Relaxed surfaces of CuAuSc2 (Fm-3m)

Miller indices refer to the conventional cell with roughly a = 6.6 Å. A slab's termination, or an adsorbate's site, needn't be the most stable one. Unless it was free, the lattice is the bulk crystal's, which may come from another functional.

A (110) slab (7 Au, 7 Cu and 14 Sc atoms), relaxed in r2SCAN:
28
Lattice="4.6904 0 0 0 6.6333 0 0 0 28.9713" pbc="T T F"
Sc 2.345 1.673 7.386
Sc 2.345 4.96 7.386
Cu 0 0 7.696
Au 0 3.317 7.667
Au 2.345 0 9.632
Cu 2.345 3.317 9.603
Sc 0 1.651 9.84
Sc 0 4.982 9.84
Sc 2.345 1.65 12.114
Sc 2.345 4.983 12.114
Cu 0 0 12.236
Au 0 3.317 12.207
Au 2.345 0 14.486
Sc 0 1.655 14.486
Cu 2.345 3.317 14.486
Sc 0 4.979 14.486
Cu 0 0 16.735
Au 0 3.317 16.764
Sc 2.345 1.65 16.858
Sc 2.345 4.983 16.858
Sc 0 1.651 19.131
Sc 0 4.982 19.131
Au 2.345 0 19.339
Cu 2.345 3.317 19.369
Cu 0 0 21.275
Au 0 3.317 21.304
Sc 2.345 1.673 21.586
Sc 2.345 4.96 21.586

A (111) slab (8 Au, 8 Cu and 16 Sc atoms), relaxed in r2SCAN:
32
Lattice="4.6904 0 0 0 8.1241 0 0 0 30.2189" pbc="T T F"
Cu 0 8.011 7.95
Sc 2.345 6.527 8.349
Sc 0 2.581 8.544
Au 2.345 1.094 9.156
Au 0 5.311 9.437
Sc 2.345 3.889 10.296
Sc 0 8.019 10.426
Cu 2.345 6.561 11.025
Cu 0 2.713 11.404
Sc 2.345 1.233 12.166
Sc 0 5.36 12.268
Au 2.345 3.896 13.087
Au 0 0.028 13.363
Sc 2.345 6.702 14.064
Sc 0 2.704 14.208
Cu 2.345 1.219 14.964
Cu 0 5.551 15.255
Sc 2.345 4.066 16.011
Sc 0 0.068 16.155
Au 2.345 6.742 16.856
Au 0 2.874 17.132
Sc 2.345 1.41 17.951
Sc 0 5.537 18.053
Cu 2.345 4.057 18.815
Cu 0 0.209 19.194
Sc 2.345 6.876 19.793
Sc 0 2.881 19.923
Au 2.345 1.459 20.782
Au 0 5.676 21.063
Sc 2.345 4.189 21.675
Sc 0 0.243 21.87
Cu 2.345 6.883 22.269

A (331) slab (14 Au, 14 Cu and 28 Sc atoms), relaxed in r2SCAN:
56
Lattice="9.3809 0 0 2.3452 10.2226 0 0 0 25.5525" pbc="T T F"
Cu 2.344 9.933 7.833
Sc 4.748 8.639 7.934
Sc 9.322 8.64 7.94
Au 7.034 7.031 8.449
Au 2.345 7.11 8.425
Sc 4.683 5.41 8.526
Sc 9.386 5.417 8.526
Sc 4.698 2.077 9.22
Sc 9.374 2.12 9.204
Cu 2.355 3.798 9.217
Cu 7.025 3.846 9.21
Au 2.334 0.536 9.798
Au 7.047 0.54 9.799
Sc 2.343 9.144 10.219
Sc 7.037 9.157 10.163
Cu 9.356 7.429 10.39
Cu 4.712 7.466 10.386
Sc 2.355 5.872 10.92
Au 4.68 4.211 11.018
Au 9.393 4.256 11.046
Sc 7.025 5.863 10.953
Sc 2.341 2.684 11.677
Sc 7.041 2.691 11.669
Cu 4.696 1.144 11.816
Cu 9.378 1.17 11.761
Sc 4.692 9.723 12.425
Sc 9.381 9.723 12.43
Au 7.035 8.108 12.726
Au 2.346 8.033 12.827
Sc 4.689 6.418 13.128
Sc 9.381 6.418 13.122
Cu 2.34 4.774 13.737
Cu 7.039 4.748 13.791
Sc 4.695 3.234 13.875
Sc 9.376 3.228 13.884
Au 2.356 1.707 14.534
Au 7.024 1.663 14.506
Sc 4.681 0.047 14.632
Sc 9.392 0.055 14.599
Cu 4.668 8.675 15.167
Cu 9.406 8.712 15.162
Sc 7.038 6.997 15.333
Sc 2.344 6.984 15.389
Au 4.702 5.382 15.754
Au 9.369 5.379 15.753
Cu 4.681 2.121 16.336
Cu 9.391 2.072 16.342
Sc 2.338 3.841 16.333
Sc 7.043 3.798 16.348
Sc 2.352 0.508 17.027
Sc 7.03 0.502 17.026
Au 7.036 9.031 17.127
Au 2.347 9.11 17.103
Sc 4.633 7.502 17.619
Sc 9.44 7.501 17.613
Cu 7.037 6.208 17.72

A (211) slab (8 Au, 8 Cu and 16 Sc atoms), relaxed in r2SCAN:
32
Lattice="4.6904 0 0 0 11.4892 0 0 0 24.3781" pbc="T T F"
Sc 0 2.715 7.516
Sc 0 8.491 7.484
Au 0 5.643 7.685
Cu 0 11.381 7.718
Sc 2.345 10.551 8.739
Sc 2.345 4.806 8.783
Cu 2.345 7.786 8.845
Au 2.345 1.984 8.875
Cu 0 3.632 10.072
Au 0 9.42 10.081
Sc 0 0.866 10.176
Sc 0 6.639 10.196
Sc 2.345 2.921 11.504
Sc 2.345 8.682 11.499
Cu 2.345 0.077 11.554
Au 2.345 5.787 11.572
Au 0 1.873 12.806
Cu 0 7.583 12.824
Sc 0 4.739 12.874
Sc 0 10.467 12.879
Sc 2.345 1.021 14.182
Sc 2.345 6.793 14.202
Cu 2.345 4.027 14.306
Au 2.345 9.729 14.297
Au 0 5.676 15.503
Cu 0 11.363 15.533
Sc 0 2.853 15.595
Sc 0 8.597 15.639
Au 2.345 2.017 16.693
Cu 2.345 7.768 16.66
Sc 2.345 4.945 16.863
Sc 2.345 10.658 16.894
